Relaxed point defects in Y4TeO5 (P-3m1)

Each is one defect in a periodic cell, named by the atoms that it adds and removes. Nearby atoms may have rearranged, and its site needn't be the most stable one. Unless it was free, the lattice is the bulk crystal's, which may come from another functional.

Y in place of one O atom (O34Te7Y29, charge -3, atomic moments summing to 1.5 μB), loosely relaxed in r2SCAN:
70
Lattice="-7.5751 -6.5602 0 -9.4689 3.2801 0 0 0 -12.9449" pbc="T T T"
O -11.37 -0.045 -12.909
Y -11.408 -4.338 -11.612
Y -1.905 -1.184 -11.625
Y -13.209 -1.079 -11.58
Y -9.541 -1.085 -11.577
Y -5.607 -1.08 -11.588
Y -7.617 2.135 -11.583
Y -7.569 -4.344 -11.305
O -9.543 -5.55 -11.242
O -15.08 -2.217 -11.194
O -7.578 -2.068 -11.213
O -11.362 -2.222 -11.058
O -3.787 -2.213 -11.072
O -9.507 1.094 -11.068
O -5.696 1.106 -11.128
O -11.427 -4.461 -9.363
O -2.004 -1.223 -9.36
O -13.048 -1.065 -9.328
O -9.632 -0.971 -9.325
O -5.506 -0.97 -9.34
O -7.613 2.109 -9.338
Y -9.676 -5.654 -8.937
Y -14.804 -2.346 -8.884
Y -7.575 -1.737 -8.916
Y -11.274 -2.314 -8.764
Y -5.742 1.133 -8.76
Y -9.502 1.18 -8.771
Y -3.873 -2.284 -8.736
Y -7.599 -4.332 -7.902
Te -13.235 -3.275 -6.408
Te -11.358 0.009 -6.41
Te -7.588 0.034 -6.402
Te -3.772 0.004 -6.426
Te -9.566 -3.211 -6.28
Te -5.571 -3.232 -6.339
Te -9.458 3.18 -6.337
Y -11.349 -4.399 -4.154
Y -13.242 -1.101 -4.165
Y -9.463 -1.066 -4.152
Y -5.71 -1.08 -4.187
Y -1.906 -1.098 -4.157
Y -7.544 2.215 -4.188
Y -7.578 -4.369 -4.134
O -9.445 -5.49 -3.571
O -15.153 -2.153 -3.596
O -11.363 -2.21 -3.601
O -7.594 -2.2 -3.587
O -3.813 -2.178 -3.621
O -9.459 1.12 -3.614
O -5.676 1.092 -3.623
O -7.534 2.235 -1.951
O -11.335 -4.429 -1.897
O -7.579 -4.374 -1.857
O -13.248 -1.095 -1.908
O -9.469 -1.077 -1.901
O -5.743 -1.088 -1.935
O -1.913 -1.114 -1.875
Y -11.356 -2.22 -1.35
Y -3.853 -2.18 -1.363
Y -9.414 1.129 -1.362
Y -5.694 1.089 -1.351
Y -9.438 -5.486 -1.277
Y -15.149 -2.166 -1.288
Y -7.598 -2.198 -1.282
O -13.162 -3.29 -0.079
O -9.569 -3.216 -0.052
O -5.591 -3.208 -0.07
O -3.888 -0.102 -0.066
O -7.61 0.134 -0.093
O -9.429 3.143 -0.087

Y in place of one O atom (O34Te7Y29, charge +2, atomic moments summing to 0.8 μB), relaxed in r2SCAN:
70
Lattice="-7.5751 -6.5602 0 -9.4689 3.2801 0 0 0 -12.9449" pbc="T T T"
O -9.693 -3.298 -12.878
O -13.246 -3.127 -12.879
O -11.165 -0.321 -12.89
Y -5.698 -1.053 -11.561
Y -1.826 -1.115 -11.623
Y -11.458 -4.353 -11.45
Y -7.567 -4.355 -11.497
Y -9.511 -1.227 -11.451
Y -13.172 -1.092 -11.484
Y -7.534 2.27 -11.491
O -9.476 -5.499 -11.097
O -3.737 -2.142 -11.132
O -9.412 1.071 -11.109
O -7.555 -2.215 -10.997
O -15.14 -2.116 -10.976
O -5.76 1.11 -10.942
O -11.386 -2.226 -10.827
O -7.603 -4.378 -9.253
O -5.664 -1.102 -9.289
O -1.854 -1.11 -9.309
O -11.371 -4.424 -9.219
O -9.447 -1.105 -9.225
O -13.248 -1.044 -9.242
O -7.601 2.239 -9.246
Y -9.47 -5.499 -8.727
Y -7.552 -2.195 -8.682
Y -3.763 -2.157 -8.744
Y -15.145 -2.146 -8.68
Y -9.459 1.092 -8.728
Y -5.72 1.088 -8.674
Y -11.365 -2.21 -8.621
Te -17.005 -3.257 -6.491
Te -9.462 -3.285 -6.452
Te -5.637 -3.26 -6.469
Te -11.361 -0.046 -6.51
Te -7.594 -0.014 -6.47
Te -3.816 0.037 -6.527
Te -13.263 -3.277 -6.448
Y -1.957 -1.134 -4.55
Y -7.573 -4.29 -4.331
Y -5.647 -1.078 -4.283
Y -7.507 2.139 -4.323
Y -11.334 -4.37 -4.248
Y -13.247 -1.085 -4.236
Y -9.471 -1.077 -4.243
O -11.362 -2.163 -3.718
O -7.511 -2.188 -3.717
O -3.695 -2.119 -3.66
O -5.676 1.098 -3.721
O -15.219 -2.228 -3.568
O -9.448 -5.632 -3.515
O -9.593 1.192 -3.505
Y -0.119 -0.065 -2.286
O -11.526 -4.293 -2.018
O -9.402 -1.282 -2.009
O -5.635 -1.091 -2.028
O -13.14 -0.967 -1.991
O -7.628 -4.415 -1.892
O -7.642 2.177 -1.877
Y -7.452 -2.239 -1.451
Y -11.36 -2.168 -1.39
Y -3.798 -2.115 -1.39
Y -5.758 1.063 -1.435
Y -14.887 -2 -1.234
O -1.81 -1.045 -1.16
Y -9.855 -5.222 -1.113
Y -9.366 0.636 -1.12
O -5.603 -3.217 -0.1
O -7.522 -0.174 -0.086
O -4.047 0.263 -0.034

Y in place of one O atom (O34Te7Y29, charge +4, atomic moments summing to 0.9 μB), loosely relaxed in r2SCAN:
70
Lattice="-7.5751 -6.5602 0 -9.4689 3.2801 0 0 0 -12.9449" pbc="T T T"
Y -7.574 -6.559 -12.941
O -11.412 -0.25 -12.851
O -13.017 -3.284 -12.819
O -9.621 -3.119 -12.838
O -15.395 -2.287 -11.702
O -9.421 1.34 -11.661
O -9.267 -5.626 -11.632
Y -7.644 -3.992 -11.613
Y -2.149 -1.319 -11.58
Y -13.213 -1.204 -11.562
Y -5.677 -1.101 -11.558
Y -7.217 2.024 -11.615
Y -11.298 -4.303 -11.543
Y -9.585 -1.084 -11.546
O -3.915 -2.323 -10.956
O -7.623 -2.001 -10.937
O -5.503 1.027 -10.922
O -11.365 -2.194 -10.831
O -7.588 -4.365 -9.388
O -1.879 -1.122 -9.362
O -7.557 2.206 -9.391
O -11.202 -4.435 -9.298
O -13.389 -1.211 -9.318
O -9.507 -0.924 -9.303
O -5.68 -1.105 -9.222
Y -9.419 -5.508 -8.674
Y -15.207 -2.209 -8.669
Y -11.365 -2.196 -8.654
Y -3.842 -2.25 -8.686
Y -7.602 -2.117 -8.676
Y -9.449 1.148 -8.655
Y -5.608 1.068 -8.668
Te -13.289 -3.26 -6.489
Te -9.471 -3.303 -6.498
Te -5.706 -3.289 -6.484
Te -11.336 0.003 -6.492
Te -7.571 0.024 -6.478
Te -3.758 -0.017 -6.482
Te -9.465 3.279 -6.488
Y -7.593 -4.429 -4.328
Y -11.435 -4.35 -4.304
Y -9.443 -1.164 -4.296
Y -5.678 -1.085 -4.32
Y -1.838 -1.073 -4.32
Y -13.2 -1.029 -4.285
Y -7.624 2.225 -4.315
O -7.537 -2.36 -3.668
O -11.365 -2.177 -3.75
O -3.65 -2.067 -3.652
O -5.845 1.156 -3.673
O -9.481 -5.491 -3.583
O -15.168 -2.165 -3.613
O -9.457 1.092 -3.585
O -11.537 -4.31 -2.052
O -5.679 -1.087 -2.142
O -9.421 -1.275 -2.037
O -13.132 -0.96 -2.016
Y -9.82 -5.309 -1.361
Y -11.367 -2.18 -1.414
Y -7.46 -2.196 -1.427
Y -3.832 -2.078 -1.41
Y -14.901 -1.966 -1.396
Y -9.401 0.719 -1.36
Y -5.745 1.023 -1.429
O -7.623 -4.626 -1.288
O -7.78 2.348 -1.308
O -1.643 -0.99 -1.238
O -4.027 0.003 -0.154
O -5.633 -3.03 -0.123
O -7.422 -0.164 -0.135

Y in place of one O atom (O34Te7Y29, charge -2, atomic moments summing to 0.8 μB), loosely relaxed in r2SCAN:
70
Lattice="-7.5751 -6.5602 0 -9.4689 3.2801 0 0 0 -12.9449" pbc="T T T"
O -11.335 -0.022 -12.918
Y -11.406 -4.333 -11.615
Y -1.888 -1.179 -11.613
Y -13.207 -1.093 -11.611
Y -9.517 -1.067 -11.576
Y -5.587 -1.099 -11.584
Y -7.596 2.138 -11.608
Y -7.599 -4.339 -11.316
O -9.568 -5.546 -11.192
O -15.094 -2.208 -11.186
O -7.564 -2.075 -11.192
O -11.35 -2.209 -11.054
O -3.762 -2.248 -11.051
O -5.688 1.089 -11.126
O -9.473 1.118 -11.047
O -11.5 -4.414 -9.352
O -7.509 2.202 -9.356
O -13.102 -1.181 -9.341
O -1.977 -1.221 -9.342
O -9.606 -0.952 -9.32
O -5.47 -1.019 -9.33
Y -9.715 -5.639 -8.928
Y -14.952 -2.26 -8.891
Y -7.563 -1.759 -8.905
Y -11.234 -2.276 -8.752
Y -9.441 1.207 -8.775
Y -3.831 -2.33 -8.745
Y -5.752 1.056 -8.744
Y -7.626 -4.313 -7.835
Te -13.263 -3.272 -6.445
Te -11.359 0.021 -6.436
Te -7.597 0.024 -6.405
Te -3.783 -0.013 -6.431
Te -9.594 -3.204 -6.288
Te -5.57 -3.203 -6.34
Te -9.475 3.179 -6.338
Y -11.362 -4.407 -4.159
Y -13.236 -1.106 -4.169
Y -9.465 -1.065 -4.16
Y -5.712 -1.076 -4.187
Y -1.914 -1.101 -4.17
Y -7.549 2.216 -4.181
Y -7.577 -4.368 -4.121
O -9.451 -5.483 -3.586
O -15.15 -2.152 -3.597
O -11.36 -2.215 -3.616
O -7.595 -2.198 -3.6
O -3.817 -2.188 -3.633
O -9.458 1.118 -3.626
O -5.683 1.096 -3.623
O -11.343 -4.429 -1.897
O -7.578 -4.372 -1.862
O -13.236 -1.103 -1.905
O -9.469 -1.086 -1.914
O -5.738 -1.088 -1.938
O -1.916 -1.114 -1.907
O -7.543 2.236 -1.936
Y -11.344 -2.224 -1.359
Y -3.842 -2.178 -1.373
Y -9.435 1.12 -1.368
Y -9.439 -5.496 -1.291
Y -15.149 -2.159 -1.295
Y -7.597 -2.191 -1.288
Y -5.697 1.083 -1.35
O -13.173 -3.289 -0.055
O -5.582 -3.214 -0.062
O -3.866 -0.118 -0.06
O -7.622 0.114 -0.087
O -9.47 3.158 -0.073
O -9.551 -3.23 -0.039

Y in place of one O atom (O34Te7Y29, charge -4, atomic moments summing to 2.3 μB), loosely relaxed in r2SCAN:
70
Lattice="-7.5751 -6.5602 0 -9.4689 3.2801 0 0 0 -12.9449" pbc="T T T"
O -11.38 -0.011 -12.909
Y -11.401 -4.332 -11.595
Y -1.889 -1.18 -11.597
Y -9.557 -1.078 -11.587
Y -5.612 -1.076 -11.593
Y -13.216 -1.044 -11.583
Y -7.598 2.126 -11.59
Y -7.578 -4.362 -11.296
O -15.068 -2.221 -11.25
O -7.596 -2.075 -11.283
O -9.555 -5.559 -11.235
O -11.382 -2.204 -11.091
O -3.79 -2.184 -11.073
O -9.484 1.09 -11.093
O -5.682 1.101 -11.126
O -11.428 -4.401 -9.353
O -1.961 -1.302 -9.344
O -13.042 -1.033 -9.338
O -9.659 -0.962 -9.346
O -5.552 -0.987 -9.346
O -7.591 2.112 -9.349
Y -7.605 -1.734 -8.961
Y -9.772 -5.718 -8.914
Y -14.792 -2.341 -8.922
Y -11.293 -2.29 -8.759
Y -5.723 1.126 -8.771
Y -9.469 1.177 -8.768
Y -3.901 -2.263 -8.734
Y -7.548 -4.297 -7.971
Te -13.252 -3.28 -6.397
Te -11.354 0.002 -6.386
Te -7.584 0.003 -6.399
Te -3.804 0.002 -6.396
Te -9.454 3.204 -6.352
Te -9.555 -3.216 -6.304
Te -5.574 -3.246 -6.252
Y -11.343 -4.402 -4.168
Y -5.701 -1.092 -4.162
Y -1.891 -1.088 -4.157
Y -7.552 2.211 -4.186
Y -7.558 -4.355 -4.137
Y -13.243 -1.097 -4.137
Y -9.471 -1.079 -4.142
O -9.433 -5.48 -3.58
O -15.157 -2.167 -3.572
O -11.361 -2.216 -3.593
O -7.609 -2.193 -3.564
O -3.788 -2.173 -3.594
O -9.456 1.106 -3.607
O -5.68 1.092 -3.626
O -11.332 -4.435 -1.925
O -13.24 -1.102 -1.883
O -9.479 -1.08 -1.871
O -5.738 -1.09 -1.925
O -1.899 -1.104 -1.881
O -7.544 2.231 -1.948
O -7.574 -4.367 -1.838
Y -9.418 1.132 -1.354
Y -5.689 1.096 -1.356
Y -9.442 -5.482 -1.276
Y -15.152 -2.174 -1.272
Y -11.359 -2.246 -1.344
Y -7.592 -2.193 -1.26
Y -3.835 -2.172 -1.35
O -13.16 -3.333 -0.103
O -9.597 -3.25 -0.06
O -5.574 -3.196 -0.066
O -3.882 -0.087 -0.084
O -7.588 0.14 -0.105
O -9.433 3.15 -0.083

Y in place of one Te atom (O35Te6Y29, charge +1, atomic moments summing to 1.4 μB), loosely relaxed in r2SCAN:
70
Lattice="-7.5751 -6.5602 0 -9.4689 3.2801 0 0 0 -12.9449" pbc="T T T"
O -16.91 -3.294 -12.938
O -13.228 -3.246 -12.889
O -9.578 -3.214 -12.922
O -11.392 -0.103 -12.874
Y -7.544 -4.334 -11.661
Y -11.439 -4.324 -11.598
Y -9.524 -1.171 -11.585
Y -1.904 -1.156 -11.65
Y -13.21 -1.081 -11.552
Y -5.676 -1.069 -11.564
Y -7.539 2.227 -11.628
O -9.488 -5.487 -11.221
O -7.574 -2.154 -11.059
O -15.138 -2.139 -11.07
O -9.449 1.061 -11.144
O -3.792 -2.174 -11.014
O -5.686 1.089 -11.006
O -11.386 -2.199 -10.925
O -7.601 -4.312 -9.424
O -1.887 -1.107 -9.365
O -7.537 2.19 -9.374
O -11.381 -4.369 -9.31
O -13.241 -1.074 -9.262
O -9.48 -1.129 -9.3
O -5.681 -1.091 -9.257
Y -9.469 -5.446 -8.982
Y -9.432 1.082 -8.92
Y -15.194 -2.184 -8.849
Y -7.586 -2.173 -8.758
Y -11.373 -2.194 -8.681
Y -3.792 -2.196 -8.732
Y -5.677 1.101 -8.737
Te -9.415 -3.465 -6.493
Te -5.79 -3.395 -6.481
Te -13.408 -3.252 -6.476
Y -0.424 -0.115 -6.493
Te -3.634 -0.031 -6.471
Te -11.264 0.14 -6.456
Te -7.642 0.151 -6.49
Y -5.698 -1.102 -4.269
Y -11.395 -4.371 -4.206
Y -13.258 -1.07 -4.214
Y -9.46 -1.108 -4.199
Y -7.597 -4.418 -4.056
Y -7.616 2.229 -4.11
Y -1.874 -1.099 -3.941
O -11.364 -2.181 -3.697
O -7.589 -2.188 -3.664
O -5.684 1.073 -3.692
O -3.804 -2.183 -3.642
O -15.132 -2.137 -3.581
O -9.545 -5.466 -3.524
O -9.465 1.043 -3.536
O -5.699 -1.114 -2.024
O -11.407 -4.35 -1.919
O -13.246 -1.085 -1.935
O -9.475 -1.108 -1.921
O -7.537 2.202 -1.888
O -7.614 -4.363 -1.799
O -1.894 -1.109 -1.715
Y -11.373 -2.17 -1.39
Y -3.875 -2.207 -1.356
Y -7.567 -2.132 -1.38
Y -5.674 1.03 -1.401
Y -9.542 -5.426 -1.281
Y -15.131 -2.177 -1.33
Y -9.391 1.067 -1.295
O -7.509 -0.016 -0.09
O -5.661 -3.22 -0.03
O -3.93 -0.02 -0.046

Y in place of one Te atom (O35Te6Y29, charge +3, atomic moments summing to 1.4 μB), loosely relaxed in r2SCAN:
70
Lattice="-7.5751 -6.5602 0 -9.4689 3.2801 0 0 0 -12.9449" pbc="T T T"
O -13.176 -3.298 -12.943
O -11.399 -0.072 -12.907
Y -1.903 -1.121 -11.655
Y -11.447 -4.329 -11.615
Y -7.525 -4.347 -11.641
Y -9.481 -1.183 -11.599
Y -13.184 -1.063 -11.564
Y -7.552 2.189 -11.624
Y -5.681 -1.071 -11.549
O -9.492 -5.446 -11.191
O -15.106 -2.171 -11.094
O -9.459 1.05 -11.138
O -7.551 -2.198 -11.009
O -3.767 -2.155 -10.991
O -5.71 1.1 -10.99
O -11.368 -2.196 -10.946
O -7.578 -4.393 -9.365
O -11.396 -4.363 -9.315
O -13.236 -1.069 -9.271
O -9.46 -1.15 -9.298
O -1.832 -1.067 -9.322
O -7.6 2.193 -9.337
O -5.679 -1.08 -9.238
Y -9.517 -5.424 -9.013
Y -9.443 1.015 -8.955
Y -15.133 -2.18 -8.857
Y -7.56 -2.201 -8.75
Y -11.371 -2.198 -8.711
Y -3.785 -2.18 -8.742
Y -5.692 1.112 -8.738
Te -9.364 -3.48 -6.493
Te -5.761 -3.388 -6.462
Te -13.351 -3.248 -6.476
Te -3.647 -0.022 -6.476
Te -11.265 0.144 -6.478
Te -7.656 0.185 -6.486
Y -0.553 -0.097 -6.417
Y -11.339 -4.376 -4.226
Y -13.253 -1.11 -4.202
Y -9.462 -1.064 -4.208
Y -5.7 -1.084 -4.234
Y -7.529 2.214 -4.07
Y -7.523 -4.313 -4.013
Y -1.994 -1.167 -3.915
O -9.383 -5.53 -3.67
O -11.335 -2.188 -3.719
O -7.59 -2.138 -3.654
O -5.641 1.092 -3.677
O -15.135 -2.172 -3.58
O -3.858 -2.23 -3.62
O -9.485 1.162 -3.631
O -11.3 -4.384 -1.976
O -5.696 -1.089 -1.993
O -9.481 -1.041 -1.966
O -13.239 -1.12 -1.937
O -7.53 2.171 -1.853
O -7.566 -4.329 -1.811
O -1.94 -1.118 -1.753
Y -11.343 -2.183 -1.403
Y -7.585 -2.089 -1.355
Y -5.608 1.054 -1.382
Y -9.457 -5.443 -1.306
Y -15.104 -2.189 -1.313
Y -3.894 -2.24 -1.318
Y -9.433 1.092 -1.312
O -17.009 -3.284 -0.013
O -9.508 -3.184 -0.013
O -5.626 -3.228 -0.004
O -7.544 -0.059 -0.023
O -3.893 0.009 -0.01

Y in place of one Te atom (O35Te6Y29, charge +5, atomic moments summing to 1.3 μB), loosely relaxed in r2SCAN:
70
Lattice="-7.5751 -6.5602 0 -9.4689 3.2801 0 0 0 -12.9449" pbc="T T T"
O -11.492 -0.085 -12.856
O -3.96 0.139 -12.865
Y -1.963 -1.205 -11.675
Y -11.5 -4.319 -11.588
Y -7.359 -4.331 -11.641
Y -9.552 -1.159 -11.61
Y -5.696 -0.966 -11.571
Y -7.607 2.191 -11.58
Y -13.2 -1.075 -11.534
O -9.405 -5.447 -11.358
O -7.558 -2.161 -11.121
O -9.524 1.071 -11.116
O -15.052 -2.214 -11.003
O -3.836 -2.145 -11.021
O -11.396 -2.197 -10.92
O -5.763 1.151 -10.945
O -7.53 -4.333 -9.404
O -11.371 -4.379 -9.304
O -9.474 -1.11 -9.312
O -5.706 -1.046 -9.272
O -1.897 -1.036 -9.322
O -7.666 2.208 -9.266
O -13.243 -1.044 -9.223
Y -9.457 -5.392 -9.135
Y -7.567 -2.147 -8.854
Y -9.5 1.062 -8.924
Y -15.142 -2.173 -8.793
Y -3.821 -2.155 -8.785
Y -11.366 -2.183 -8.726
Y -5.728 1.14 -8.745
Te -9.284 -3.442 -6.54
Te -13.267 -3.266 -6.47
Te -5.817 -3.34 -6.453
Te -3.874 -0.029 -6.515
Te -7.765 0.176 -6.464
Te -11.3 0.176 -6.422
Y -0.968 -0.015 -6.257
Y -11.285 -4.407 -4.288
O -9.084 -5.756 -4.245
Y -13.273 -1.157 -4.207
Y -9.5 -1.052 -4.163
Y -5.717 -1.103 -4.138
Y -7.467 2.155 -4.101
Y -7.507 -4.247 -3.98
O -15.211 -2.225 -3.677
O -11.339 -2.237 -3.739
Y -2.02 -1.258 -3.715
O -5.581 1.069 -3.695
O -3.911 -2.281 -3.569
O -7.632 -2.091 -3.602
O -9.477 1.207 -3.631
O -11.115 -4.504 -2.108
O -13.252 -1.19 -1.991
O -5.711 -1.12 -1.883
O -9.535 -0.996 -1.947
O -7.454 2.142 -1.94
O -7.638 -4.332 -1.814
O -1.96 -1.067 -1.593
Y -11.35 -2.251 -1.424
Y -15.122 -2.246 -1.353
Y -5.536 1.075 -1.393
Y -3.939 -2.369 -1.269
Y -7.668 -2.061 -1.315
Y -9.327 1.136 -1.282
Y -9.446 -5.383 -0.981
O -13.097 -3.366 -0.078
O -9.608 -3.144 -0.056
O -5.586 -3.414 -0.008
O -16.808 -3.289 -0.05
O -7.613 0.025 -0.032

Y in place of one Te atom (O35Te6Y29, charge -1, atomic moments summing to 1.4 μB), loosely relaxed in r2SCAN:
70
Lattice="-7.5751 -6.5602 0 -9.4689 3.2801 0 0 0 -12.9449" pbc="T T T"
O -9.569 -3.264 -12.861
O -13.127 -3.194 -12.92
O -0.178 -0.063 -12.939
O -11.379 -0.04 -12.932
Y -7.591 2.165 -11.655
Y -7.699 -4.398 -11.64
Y -9.481 -1.164 -11.56
Y -13.185 -1.058 -11.581
Y -5.674 -1.117 -11.584
Y -1.881 -1.105 -11.578
Y -11.408 -4.279 -11.545
O -15.15 -2.132 -11.31
O -9.6 -5.475 -11.101
O -7.57 -2.169 -11.074
O -9.445 1.01 -11.149
O -5.648 1.068 -11.105
O -3.821 -2.196 -11.021
O -11.363 -2.147 -10.93
O -7.618 -4.221 -9.423
O -7.423 2.139 -9.429
O -11.374 -4.336 -9.272
O -2.003 -1.2 -9.335
O -13.283 -1.121 -9.311
O -9.475 -1.094 -9.284
O -5.697 -1.092 -9.278
Y -15.315 -2.244 -9.039
Y -9.364 -5.564 -8.851
Y -9.463 1.232 -8.89
Y -7.614 -2.135 -8.762
Y -5.625 1.087 -8.767
Y -11.367 -2.172 -8.69
Y -3.839 -2.249 -8.736
Te -9.406 -3.44 -6.454
Te -5.797 -3.377 -6.487
Te -13.356 -3.258 -6.464
Te -3.679 -0.037 -6.476
Te -11.276 0.1 -6.467
Te -7.631 0.189 -6.458
Y -16.426 -3.06 -6.438
Y -5.694 -1.088 -4.254
Y -11.41 -4.387 -4.193
Y -13.245 -1.057 -4.212
Y -9.46 -1.137 -4.183
Y -1.783 -1.052 -4.141
Y -7.618 -4.43 -4
Y -7.637 2.208 -3.958
O -11.374 -2.199 -3.674
O -3.816 -2.181 -3.693
O -7.578 -2.182 -3.629
O -5.701 1.087 -3.621
O -9.57 -5.444 -3.548
O -15.114 -2.133 -3.544
O -9.447 0.973 -3.517
O -5.689 -1.078 -2.022
O -11.402 -4.372 -1.908
O -9.48 -1.155 -1.884
O -13.231 -1.076 -1.932
O -1.898 -1.139 -1.925
O -7.606 -4.375 -1.753
O -7.575 2.23 -1.708
Y -11.379 -2.209 -1.371
Y -3.832 -2.169 -1.409
Y -7.536 -2.127 -1.351
Y -9.545 -5.537 -1.307
Y -15.101 -2.103 -1.264
Y -9.52 1.041 -1.285
Y -5.65 1.037 -1.341
O -5.632 -3.145 -0.104
O -7.509 -0.065 -0.061
O -3.827 -0.084 -0.115

Y in place of one Te atom (O35Te6Y29, charge -3, atomic moments summing to 1.4 μB), relaxed in r2SCAN:
70
Lattice="-7.5751 -6.5602 0 -9.4689 3.2801 0 0 0 -12.9449" pbc="T T T"
O -7.441 -0.089 -12.94
O -13.038 -3.203 -12.82
O -9.559 -3.199 -12.802
O -11.392 -0.067 -12.847
Y -7.711 -4.29 -11.694
Y -7.49 2.151 -11.702
Y -11.359 -4.275 -11.554
Y -13.179 -1.103 -11.584
Y -9.483 -1.11 -11.591
Y -5.687 -1.121 -11.558
Y -1.959 -1.139 -11.646
O -15.216 -2.17 -11.342
O -9.422 1.113 -11.176
O -9.555 -5.52 -11.109
O -5.63 1.107 -11.064
O -3.828 -2.223 -11.033
O -7.599 -2.142 -11.04
O -11.309 -2.153 -10.909
O -7.759 -4.313 -9.474
O -1.983 -1.21 -9.409
O -7.509 2.237 -9.426
O -11.347 -4.346 -9.27
O -13.161 -1.19 -9.304
O -9.427 -1.064 -9.305
O -5.693 -0.954 -9.264
Y -15.274 -2.03 -9.062
Y -9.474 1.173 -8.942
Y -9.437 -5.596 -8.84
Y -3.936 -2.301 -8.763
Y -7.52 -2.198 -8.788
Y -5.666 1.172 -8.759
Y -11.286 -2.176 -8.681
Te -5.809 -3.466 -6.469
Y -16.318 -3.383 -6.528
Te -9.406 -3.438 -6.457
Te -3.689 -0.056 -6.489
Te -11.265 0.137 -6.491
Te -7.627 0.172 -6.473
Te -13.292 -3.228 -6.448
Y -5.7 -1.089 -4.274
Y -11.448 -4.375 -4.188
Y -9.452 -1.169 -4.182
Y -13.224 -1.035 -4.184
Y -1.707 -1.021 -4.107
Y -7.616 -4.546 -3.999
Y -7.744 2.307 -3.875
O -11.372 -2.189 -3.652
O -7.576 -2.19 -3.661
O -3.843 -2.191 -3.698
O -9.652 -5.435 -3.628
O -9.45 0.897 -3.552
O -5.728 1.1 -3.626
O -15.037 -2.057 -3.538
O -5.694 -1.081 -2.057
O -11.365 -4.374 -1.885
O -2.012 -1.234 -1.874
O -13.248 -1.099 -1.861
O -9.498 -1.117 -1.854
O -7.664 -4.246 -1.709
O -7.451 2.191 -1.553
Y -9.441 -5.608 -1.397
Y -3.909 -2.212 -1.407
Y -7.555 -2.067 -1.381
Y -5.589 1.009 -1.357
Y -11.378 -2.205 -1.35
Y -15.271 -2.145 -1.293
Y -9.516 1.18 -1.339
O -5.727 -3.103 -0.07
O -3.868 -0.137 -0.069
O -0.199 -0.027 -0.03

Y in place of one Te atom (O35Te6Y29, charge +2, atomic moments summing to 0.6 μB), loosely relaxed in r2SCAN:
70
Lattice="-7.5751 -6.5602 0 -9.4689 3.2801 0 0 0 -12.9449" pbc="T T T"
O -13.224 -3.266 -12.904
O -9.566 -3.203 -12.942
O -11.39 -0.103 -12.87
Y -7.526 -4.336 -11.658
Y -1.907 -1.169 -11.668
Y -11.448 -4.331 -11.609
Y -9.524 -1.176 -11.583
Y -13.207 -1.087 -11.55
Y -5.682 -1.067 -11.555
Y -7.54 2.217 -11.621
O -9.482 -5.485 -11.244
O -15.132 -2.15 -11.061
O -9.448 1.054 -11.133
O -7.575 -2.167 -11.049
O -3.795 -2.176 -11.019
O -5.692 1.09 -10.994
O -11.385 -2.207 -10.926
O -7.6 -4.339 -9.401
O -1.882 -1.11 -9.369
O -7.554 2.187 -9.358
O -11.382 -4.375 -9.312
O -13.247 -1.084 -9.257
O -9.48 -1.127 -9.289
O -5.684 -1.094 -9.249
Y -9.486 -5.452 -9.04
Y -9.433 1.072 -8.939
Y -15.187 -2.198 -8.836
Y -7.584 -2.181 -8.759
Y -11.376 -2.201 -8.691
Y -3.798 -2.204 -8.745
Y -5.684 1.099 -8.737
Te -9.38 -3.464 -6.483
Te -5.79 -3.392 -6.471
Te -13.37 -3.231 -6.472
Te -3.684 -0.035 -6.48
Y -0.626 -0.047 -6.472
Te -11.246 0.148 -6.465
Te -7.665 0.153 -6.483
Y -5.704 -1.093 -4.256
Y -11.374 -4.369 -4.214
Y -13.253 -1.079 -4.209
Y -9.458 -1.089 -4.2
Y -7.582 2.231 -4.11
Y -7.557 -4.366 -4.017
Y -1.918 -1.133 -3.9
O -11.351 -2.178 -3.71
O -7.591 -2.174 -3.655
O -5.671 1.082 -3.696
O -9.479 -5.49 -3.585
O -3.822 -2.195 -3.631
O -15.129 -2.143 -3.579
O -9.468 1.088 -3.571
O -5.703 -1.109 -2.016
O -11.37 -4.361 -1.943
O -13.24 -1.094 -1.933
O -9.476 -1.08 -1.938
O -7.527 2.193 -1.904
O -7.601 -4.352 -1.798
O -1.909 -1.112 -1.702
Y -11.359 -2.171 -1.397
Y -7.577 -2.113 -1.363
Y -5.656 1.037 -1.398
Y -9.522 -5.421 -1.283
Y -15.116 -2.189 -1.322
Y -3.896 -2.221 -1.337
Y -9.382 1.079 -1.298
O -7.518 -0.015 -0.08
O -16.905 -3.305 -0.004
O -5.66 -3.23 -0.024
O -3.934 -0.006 -0.037
